Relaxed surfaces of BaZn2As2 (P-3m1)

Miller indices refer to the conventional cell with roughly a = 4.3 Å, c = 7.6 Å. A slab's termination, or an adsorbate's site, needn't be the most stable one. Unless it was free, the lattice is the bulk crystal's, which may come from another functional.

A (01-11) slab (10 As, 5 Ba and 10 Zn atoms), relaxed in r2SCAN:
25
Lattice="4.279 0 0 -2.1395 8.4493 0 0 0 31.0617" pbc="T T F"
Zn 2.14 4.75 8.606
As 0 5.957 8.694
Ba 2.14 8.356 8.736
As 2.14 2.381 9.017
Zn 0 3.45 9.952
Zn 0 6.431 11.212
As 2.14 7.6 11.987
Ba 2.14 1.602 12.217
As 0 4.116 12.39
Zn 2.14 5.286 13.161
Zn 2.14 8.055 14.539
As 2.14 0.752 15.375
Ba 0 3.251 15.531
As 2.14 5.749 15.686
Zn 0 6.895 16.522
Zn 2.14 1.215 17.901
As 0 2.385 18.671
Ba 2.14 4.9 18.845
As 0 7.35 19.075
Zn 0 0.07 19.85
Zn 0 3.051 21.109
As 2.14 4.121 22.045
Ba 0 6.594 22.326
As 0 0.544 22.367
Zn 2.14 1.751 22.456
